Relaxed structures: F-43m InP(111)A on P-3m1 CaCd2P2(0001)

4 cells of InP(111)A on 4 of CaCd2P2(0001), with [10-1] along [11-20]; the film is strained by +2.8% and +2.8% in the plane and −1.6% along its normal. The learned potential PET-MAD placed the film on the substrate, for up to three pairs of terminations. DFT then relaxed up to 6 Å on each side of the interface, with the rest of the substrate held and the rest of the film rigid, and the same atoms of each slab alone.

The interface (16 Ca, 32 Cd, 28 In and 60 P atoms), relaxed in r2SCAN+rVV10:
136
Lattice="8.5548 0 0 -4.2774 7.4086 0 0 0 64" pbc="T T F"
Cd 2.136 1.237 7.138
Cd 6.413 1.237 7.138
Cd -0.003 4.941 7.138
Cd 4.275 4.941 7.138
P -0.004 2.471 7.677
P 4.274 2.471 7.677
P -2.143 6.176 7.677
P 2.135 6.176 7.677
Ca 0 0.002 9.46
Ca 4.278 0.002 9.46
Ca -2.138 3.706 9.46
Ca 2.139 3.706 9.46
P 2.139 1.235 11.119
P 6.416 1.235 11.119
P 0 4.939 11.119
P 4.277 4.939 11.119
Cd 0 2.47 11.955
Cd 4.277 2.47 11.955
Cd -2.139 6.174 11.955
Cd 2.139 6.174 11.955
Cd 2.139 1.235 13.887
Cd 6.416 1.235 13.887
Cd 0 4.939 13.887
Cd 4.277 4.939 13.887
P 0 2.47 14.746
P 4.277 2.47 14.746
P -2.139 6.174 14.746
P 2.139 6.174 14.746
Ca 0 0 16.427
Ca 4.277 0 16.427
Ca -2.139 3.704 16.427
Ca 2.139 3.704 16.427
P 2.139 1.235 18.107
P 6.416 1.235 18.107
P 0 4.939 18.107
P 4.277 4.939 18.107
Cd 0 2.47 18.966
Cd 4.277 2.47 18.966
Cd -2.139 6.174 18.966
Cd 2.139 6.174 18.966
Cd 2.139 1.235 20.898
Cd 6.416 1.235 20.898
Cd 0 4.939 20.898
Cd 4.277 4.939 20.898
P 0 2.47 21.757
P 4.277 2.47 21.757
P -2.139 6.174 21.757
P 2.139 6.174 21.757
Ca 0 0 23.437
Ca 4.277 0 23.437
Ca -2.139 3.704 23.437
Ca 2.139 3.704 23.437
P 2.139 1.235 25.118
P 6.416 1.235 25.118
P 0 4.939 25.118
P 4.277 4.939 25.118
Cd 0 2.47 25.977
Cd 4.277 2.47 25.977
Cd -2.139 6.174 25.977
Cd 2.139 6.174 25.977
Cd 2.139 1.235 27.909
Cd 6.416 1.235 27.909
Cd 0 4.939 27.909
Cd 4.277 4.939 27.909
P 4.285 2.47 28.712
P 0 2.478 28.757
P -2.128 6.162 28.757
P 2.137 6.168 28.777
Ca 0.027 0.016 30.363
Ca 4.257 0.11 30.447
Ca 2.229 3.631 30.454
Ca 6.332 3.657 30.47
P 2.219 1.282 32.064
P 6.293 1.307 32.189
P 4.282 4.821 32.19
P -0.018 4.929 32.23
Cd 2.213 6.221 32.468
Cd 0.017 2.347 32.574
Cd -2.225 6.252 32.578
Cd 2.109 1.211 34.767
In 6.292 1.198 34.827
In 4.185 4.843 34.827
In -0.015 4.925 34.921
P 4.199 7.359 35.493
P 2.073 3.633 35.593
P 6.363 3.671 35.594
P -0.091 7.381 35.59
In 2.082 3.668 38.142
In -0.05 7.361 38.14
In 4.215 7.362 38.059
In 6.366 3.665 38.162
P -0.052 2.414 38.907
P 4.222 2.427 38.914
P -2.204 6.142 38.907
P 2.092 6.136 38.918
In -0.045 2.421 41.47
In 4.232 2.421 41.47
In -2.184 6.125 41.47
In 2.093 6.125 41.47
P 2.095 1.187 42.262
P 6.372 1.187 42.262
P -0.044 4.891 42.262
P 4.233 4.891 42.262
In 2.093 1.186 44.815
In 6.371 1.186 44.815
In -0.045 4.891 44.815
In 4.232 4.891 44.815
P 2.095 3.657 45.607
P 6.372 3.657 45.607
P -0.044 7.361 45.607
P 4.233 7.361 45.607
In 2.093 3.656 48.161
In 6.371 3.656 48.161
In -0.045 7.36 48.161
In 4.232 7.36 48.161
P -0.044 2.422 48.953
P 4.233 2.422 48.953
P -2.183 6.126 48.953
P 2.095 6.126 48.953
In -0.045 2.421 51.506
In 4.232 2.421 51.506
In -2.184 6.125 51.506
In 2.093 6.125 51.506
P 6.372 1.191 52.213
P -0.049 4.889 52.212
P 4.237 4.889 52.209
P 2.095 1.188 52.476
In 6.365 1.359 54.748
In -0.205 4.801 54.745
In 4.376 4.8 54.742
In 2.086 1.181 55.159
P 2.087 3.802 55.628
P 0.08 7.283 55.634
P 4.099 7.281 55.627
P 6.364 3.655 55.822
In 2.092 6.117 56.878

The strained slab of F-43m InP(111)A alone (28 In and 28 P atoms), relaxed in r2SCAN+rVV10:
56
Lattice="8.5548 0 0 -4.2774 7.4086 0 0 0 34.56" pbc="T T F"
P 0.139 0.073 6.628
P 4.004 0.088 6.624
In 6.352 1.016 6.553
P 2.084 3.442 6.627
In 0.097 4.999 6.553
In 4.061 4.993 6.555
P 6.358 3.668 6.681
In 2.079 3.651 9.213
In -0.076 7.381 9.211
In 4.231 7.379 9.214
In 6.357 3.668 9.29
P 2.076 6.138 10.046
P -0.057 2.431 10.051
P 4.212 2.432 10.052
P -2.2 6.142 10.052
In -0.059 2.429 12.604
In 4.219 2.429 12.604
In -2.197 6.133 12.604
In 2.08 6.133 12.604
P 2.082 1.195 13.396
P 6.359 1.195 13.396
P -0.057 4.899 13.396
P 4.22 4.899 13.396
In 2.08 1.194 15.95
In 6.357 1.194 15.95
In -0.059 4.899 15.95
In 4.219 4.899 15.95
P 2.081 3.665 16.742
P 6.359 3.665 16.742
P -0.057 7.369 16.742
P 4.22 7.369 16.742
In 2.08 3.664 19.295
In 6.357 3.664 19.295
In -0.059 7.368 19.295
In 4.219 7.368 19.295
P -0.057 2.43 20.087
P 4.22 2.43 20.087
P -2.196 6.134 20.087
P 2.082 6.134 20.087
In -0.059 2.429 22.641
In 4.219 2.429 22.641
In -2.197 6.133 22.641
In 2.08 6.133 22.641
P 6.359 1.199 23.348
P -0.062 4.897 23.347
P 4.224 4.897 23.344
P 2.082 1.196 23.611
In 6.352 1.367 25.882
In -0.219 4.809 25.88
In 4.363 4.808 25.877
In 2.073 1.189 26.294
P 2.074 3.81 26.762
P 0.067 7.291 26.769
P 4.086 7.289 26.761
P 6.351 3.663 26.957
In 2.079 6.125 28.012

The interface (16 Ca, 32 Cd, 28 In and 60 P atoms), relaxed in r2SCAN+rVV10:
136
Lattice="8.5548 0 0 -4.2774 7.4086 0 0 0 64" pbc="T T F"
Cd 2.136 1.237 7.221
Cd 6.413 1.237 7.221
Cd -0.003 4.941 7.221
Cd 4.275 4.941 7.221
P -0.004 2.471 7.76
P 4.274 2.471 7.76
P -2.143 6.176 7.76
P 2.135 6.176 7.76
Ca 0 0.002 9.544
Ca 4.278 0.002 9.544
Ca -2.138 3.706 9.544
Ca 2.139 3.706 9.544
P 2.139 1.235 11.202
P 6.416 1.235 11.202
P 0 4.939 11.202
P 4.277 4.939 11.202
Cd 0 2.47 12.039
Cd 4.277 2.47 12.039
Cd -2.139 6.174 12.039
Cd 2.139 6.174 12.039
Cd 2.139 1.235 13.97
Cd 6.416 1.235 13.97
Cd 0 4.939 13.97
Cd 4.277 4.939 13.97
P 0 2.47 14.829
P 4.277 2.47 14.829
P -2.139 6.174 14.829
P 2.139 6.174 14.829
Ca 0 0 16.51
Ca 4.277 0 16.51
Ca -2.139 3.704 16.51
Ca 2.139 3.704 16.51
P 2.139 1.235 18.19
P 6.416 1.235 18.19
P 0 4.939 18.19
P 4.277 4.939 18.19
Cd 0 2.47 19.049
Cd 4.277 2.47 19.049
Cd -2.139 6.174 19.049
Cd 2.139 6.174 19.049
Cd 2.139 1.235 20.981
Cd 6.416 1.235 20.981
Cd 0 4.939 20.981
Cd 4.277 4.939 20.981
P 0 2.47 21.84
P 4.277 2.47 21.84
P -2.139 6.174 21.84
P 2.139 6.174 21.84
Ca 0 0 23.52
Ca 4.277 0 23.52
Ca -2.139 3.704 23.52
Ca 2.139 3.704 23.52
P 2.139 1.235 25.201
P 6.416 1.235 25.201
P 0 4.939 25.201
P 4.277 4.939 25.201
Cd 0 2.47 26.06
Cd 4.277 2.47 26.06
Cd -2.139 6.174 26.06
Cd 2.139 6.174 26.06
Cd 2.139 1.235 27.992
Cd 6.416 1.235 27.992
Cd 0 4.939 27.992
Cd 4.277 4.939 27.992
P 4.281 2.453 28.847
P -2.147 6.189 28.828
P 2.158 6.186 28.846
P -0.017 2.452 28.856
Ca -0.032 7.395 30.433
Ca 2.074 3.644 30.456
Ca 6.383 3.743 30.516
Ca 0.056 0.102 30.642
P 4.155 4.944 31.806
P 0.001 4.981 31.803
Cd 2.088 6.071 32.697
P 1.994 1.247 32.851
P 6.527 1.159 32.893
Cd 4.259 2.287 33.02
Cd -1.663 6.195 33.264
Cd -0.068 2.895 33.39
P 5.056 4.565 33.781
In 6.204 1.014 35.635
In 1.983 1.034 35.665
In -0.221 4.396 35.691
In 4.057 4.765 36.065
P -0.19 7.017 36.356
P 4.086 7.278 36.556
P 1.99 3.423 36.674
P 6.163 3.383 36.704
In -0.156 7.077 39.022
In 4.125 7.107 39.133
In 2 3.363 39.198
In 6.263 3.359 39.206
P -0.15 2.139 39.928
P 4.128 2.139 39.928
P -2.289 5.844 39.928
P 1.989 5.844 39.928
In -0.151 2.139 42.481
In 4.126 2.139 42.481
In -2.29 5.843 42.481
In 1.987 5.843 42.481
P 1.989 0.905 43.273
P 6.266 0.905 43.273
P -0.15 4.609 43.273
P 4.128 4.609 43.273
In 1.987 0.904 45.827
In 6.265 0.904 45.827
In -0.151 4.608 45.827
In 4.126 4.608 45.827
P 1.989 3.374 46.619
P 6.266 3.374 46.619
P -0.15 7.079 46.619
P 4.127 7.079 46.619
In 1.987 3.373 49.172
In 6.265 3.373 49.172
In -0.151 7.078 49.172
In 4.126 7.078 49.172
P -0.15 2.139 49.964
P 4.128 2.139 49.964
P -2.289 5.844 49.964
P 1.989 5.844 49.964
In -0.18 2.125 52.525
In 4.13 2.126 52.526
In -2.3 5.84 52.5
In 1.977 5.859 52.526
P 1.976 0.925 53.316
P 6.254 0.901 53.287
P -0.14 4.591 53.314
P 4.096 4.592 53.316
In 1.972 0.404 55.817
In -0.588 4.843 55.816
In 4.55 4.854 55.816
In 6.244 0.899 55.854
P 6.253 3.327 56.87
P -0.13 7.089 56.866
P 4.074 7.094 56.863

The strained slab of F-43m InP(111)A alone (28 In and 28 P atoms), relaxed in r2SCAN+rVV10:
56
Lattice="8.5548 0 0 -4.2774 7.4086 0 0 0 35.84" pbc="T T F"
P 1.937 5.881 6.463
In 6.22 0.661 8.016
In 0.044 4.78 8.016
In 3.83 4.788 8.012
P 6.213 3.411 8.55
In 1.951 0.934 8.956
P 1.941 3.393 9.125
P -0.2 7.114 9.135
P 4.093 7.121 9.123
In 6.221 3.406 11.299
In 1.943 3.398 11.659
In -0.203 7.115 11.665
In 4.089 7.115 11.658
P -0.196 2.171 12.366
P 4.082 2.171 12.366
P -2.334 5.876 12.366
P 1.943 5.876 12.366
In -0.197 2.171 14.92
In 4.08 2.171 14.92
In -2.336 5.875 14.92
In 1.941 5.875 14.92
P 1.943 0.936 15.711
P 6.22 0.936 15.711
P -0.196 4.641 15.711
P 4.082 4.641 15.711
In 1.942 0.936 18.265
In 6.219 0.936 18.265
In -0.197 4.64 18.265
In 4.08 4.64 18.265
P 1.943 3.406 19.057
P 6.22 3.406 19.057
P -0.196 7.11 19.057
P 4.082 7.11 19.057
In 1.941 3.405 21.61
In 6.219 3.405 21.61
In -0.197 7.11 21.61
In 4.08 7.11 21.61
P -0.196 2.171 22.402
P 4.082 2.171 22.402
P -2.334 5.876 22.402
P 1.943 5.876 22.402
In -2.346 5.872 24.938
In -0.226 2.157 24.963
In 4.085 2.157 24.964
In 1.931 5.891 24.964
P 6.208 0.933 25.725
P 1.93 0.957 25.754
P -0.186 4.623 25.752
P 4.05 4.624 25.754
In 1.926 0.435 28.255
In 6.199 0.93 28.292
In -0.634 4.875 28.253
In 4.504 4.885 28.254
P 6.207 3.359 29.308
P -0.176 7.12 29.304
P 4.028 7.126 29.302
